Relaxed crystal structures

TlPm4Se3 (I4/mmm), relaxed in r2SCAN+rVV10:
{"group": "I4/mmm", "cell": {"a": 6.013, "c": 12.032}, "sites": [["Tl", "2a", 0, 0, 0], ["Pm", "4c", 0, 0.5, 0], ["Pm", "4e", 0, 0, 0.2543], ["Se", "2b", 0, 0, 0.5], ["Se", "4d", 0, 0.5, 0.25]]}

Pm3TlC (Pm-3m), relaxed in r2SCAN+rVV10:
{"group": "Pm-3m", "cell": {"a": 5.056}, "sites": [["Tl", "1a", 0, 0, 0], ["C", "1b", 0.5, 0.5, 0.5], ["Pm", "3c", 0, 0.5, 0.5]]}

CaPm2TlN (P4/mmm), relaxed in r2SCAN+rVV10:
{"group": "P4/mmm", "cell": {"a": 4.976, "c": 4.825}, "sites": [["Tl", "1a", 0, 0, 0], ["N", "1d", 0.5, 0.5, 0.5], ["Ca", "1c", 0.5, 0.5, 0], ["Pm", "2e", 0, 0.5, 0.5]]}

Ca3Pm3TlSnN2 (R-3m), relaxed in r2SCAN+rVV10:
{"group": "R-3m", "cell": {"a": 6.968, "c": 16.993}, "sites": [["Tl", "3a", 0, 0, 0], ["Sn", "3b", 0, 0, 0.5], ["N", "6c", 0, 0, 0.2532], ["Pm", "9e", 0.5, 0, 0], ["Ca", "9d", 0.5, 0, 0.5]]}

Li2PmTl (Fm-3m), relaxed in r2SCAN+rVV10:
{"group": "Fm-3m", "cell": {"a": 6.896}, "sites": [["Tl", "4a", 0, 0, 0], ["Pm", "4b", 0.5, 0.5, 0.5], ["Li", "8c", 0.25, 0.25, 0.25]]}

Li4Pm2TlIn (P4/mmm), relaxed in r2SCAN+rVV10:
{"group": "P4/mmm", "cell": {"a": 4.886, "c": 6.911}, "sites": [["Tl", "1a", 0, 0, 0], ["In", "1d", 0.5, 0.5, 0.5], ["Pm", "1c", 0.5, 0.5, 0], ["Pm", "1b", 0, 0, 0.5], ["Li", "4i", 0, 0.5, 0.2499]]}

Sr3Pm3TlSnN2 (R-3m), relaxed in r2SCAN+rVV10:
{"group": "R-3m", "cell": {"a": 7.16, "c": 17.628}, "sites": [["Tl", "3a", 0, 0, 0], ["Sn", "3b", 0, 0, 0.5], ["N", "6c", 0, 0, 0.2616], ["Pm", "9e", 0.5, 0, 0], ["Sr", "9d", 0.5, 0, 0.5]]}

Ca3Pm3Tl2ON (R3m), relaxed in r2SCAN+rVV10:
{"group": "R3m", "cell": {"a": 6.929, "c": 16.967}, "sites": [["Tl", "3a", 0, 0, 0], ["Tl", "3a", 0, 0, 0.5001], ["N", "3a", 0, 0, 0.2535], ["O", "3a", 0, 0, 0.7518], ["Pm", "9b", 0.4987, 0.5013, 0.9977], ["Ca", "9b", 0.5, 0.5, 0.4992]]}

Pm3Yb3TlPbN2 (R-3m), relaxed in r2SCAN+rVV10:
{"group": "R-3m", "cell": {"a": 6.89, "c": 16.839}, "sites": [["Tl", "3a", 0, 0, 0], ["Pb", "3b", 0, 0, 0.5], ["N", "6c", 0, 0, 0.2459], ["Pm", "9e", 0.5, 0, 0], ["Yb", "9d", 0.5, 0, 0.5]]}

Pm3Sc3Tl2C2 (R-3m), relaxed in r2SCAN:
{"group": "R-3m", "cell": {"a": 6.809, "c": 16.745}, "sites": [["Tl", "3a", 0, 0, 0], ["Tl", "3b", 0, 0, 0.5], ["C", "6c", 0, 0, 0.2355], ["Pm", "9e", 0.5, 0, 0], ["Sc", "9d", 0.5, 0, 0.5]]}

Li4Pm2TlAl (R-3m), relaxed in r2SCAN:
{"group": "R-3m", "cell": {"a": 4.862, "c": 23.846}, "sites": [["Tl", "3a", 0, 0, 0], ["Al", "3b", 0, 0, 0.5], ["Pm", "6c", 0, 0, 0.2482], ["Li", "6c", 0, 0, 0.1249], ["Li", "6c", 0, 0, 0.3748]]}

Ca3Pm3Tl2ON (P4mm), relaxed in r2SCAN+rVV10:
{"group": "P4mm", "cell": {"a": 4.901, "c": 9.792}, "sites": [["N", "1b", 0.5, 0.5, 0], ["Pm", "2c", 0.5, 0, -0.013], ["Pm", "1b", 0.5, 0.5, 0.2469], ["Tl", "1a", 0, 0, 0.2452], ["O", "1b", 0.5, 0.5, 0.4981], ["Ca", "2c", 0.5, 0, 0.5039], ["Ca", "1b", 0.5, 0.5, 0.7408], ["Tl", "1a", 0, 0, 0.7503]]}

Li3Pm2TlSn (R3m), relaxed in r2SCAN:
{"group": "R3m", "cell": {"a": 4.813, "c": 23.71}, "sites": [["Tl", "3a", 0, 0, 0], ["Sn", "3a", 0, 0, 0.5002], ["Pm", "3a", 0, 0, 0.2419], ["Pm", "3a", 0, 0, 0.7557], ["Li", "3a", 0, 0, 0.3695], ["Li", "3a", 0, 0, 0.6278], ["Li", "3a", 0, 0, 0.8789]]}

Ca3Pm3TlCSbN (P4mm), relaxed in r2SCAN:
{"group": "P4mm", "cell": {"a": 4.984, "c": 9.948}, "sites": [["C", "1b", 0.5, 0.5, 0], ["Pm", "2c", 0.5, 0, 0.9962], ["Pm", "1b", 0.5, 0.5, 0.2554], ["Tl", "1a", 0, 0, 0.2381], ["N", "1b", 0.5, 0.5, 0.4994], ["Ca", "2c", 0.5, 0, 0.4955], ["Ca", "1b", 0.5, 0.5, 0.7365], ["Sb", "1a", 0, 0, 0.7478]]}

Pm3TlN (Pm-3m), relaxed in r2SCAN+rVV10:
{"group": "Pm-3m", "cell": {"a": 4.952}, "sites": [["Tl", "1a", 0, 0, 0], ["N", "1b", 0.5, 0.5, 0.5], ["Pm", "3c", 0, 0.5, 0.5]]}

Ca7Pm5Tl2Sn2N4 (P2/m), relaxed in r2SCAN+rVV10:
{"group": "P2/m", "cell": {"a": 6.957, "b": 6.978, "c": 9.764, "beta": 90.12}, "sites": [["Tl", "1a", 0, 0, 0], ["Tl", "1h", 0.5, 0.5, 0.5], ["Sn", "1e", 0.5, 0.5, 0], ["Sn", "1c", 0, 0, 0.5], ["Ca", "1d", 0.5, 0, 0], ["Pm", "1b", 0, 0.5, 0], ["Ca", "1g", 0.5, 0, 0.5], ["Ca", "1f", 0, 0.5, 0.5], ["Ca", "4o", 0.2508, 0.2484, 0.2529], ["Pm", "4o", 0.2535, 0.2489, 0.7444], ["N", "2m", 0.509, 0, 0.2502], ["N", "2n", 0.9934, 0.5, 0.2471]]}

Ca5Pm7Tl2Sn2N4 (P2/m), relaxed in r2SCAN:
{"group": "P2/m", "cell": {"a": 6.971, "b": 6.974, "c": 9.924, "beta": 90.08}, "sites": [["Tl", "1a", 0, 0, 0], ["Tl", "1h", 0.5, 0.5, 0.5], ["Sn", "1e", 0.5, 0.5, 0], ["Sn", "1c", 0, 0, 0.5], ["Pm", "1d", 0.5, 0, 0], ["Pm", "1b", 0, 0.5, 0], ["Pm", "1g", 0.5, 0, 0.5], ["Ca", "1f", 0, 0.5, 0.5], ["Ca", "4o", 0.2495, 0.2516, 0.2524], ["Pm", "4o", 0.248, 0.2512, 0.7461], ["N", "2m", 0.5032, 0, 0.25], ["N", "2n", 0.9951, 0.5, 0.2473]]}

Ca3Pm3TlGeN2 (R-3m), relaxed in r2SCAN+rVV10:
{"group": "R-3m", "cell": {"a": 6.922, "c": 16.772}, "sites": [["Tl", "3a", 0, 0, 0], ["Ge", "3b", 0, 0, 0.5], ["N", "6c", 0, 0, 0.2525], ["Pm", "9e", 0.5, 0, 0], ["Ca", "9d", 0.5, 0, 0.5]]}
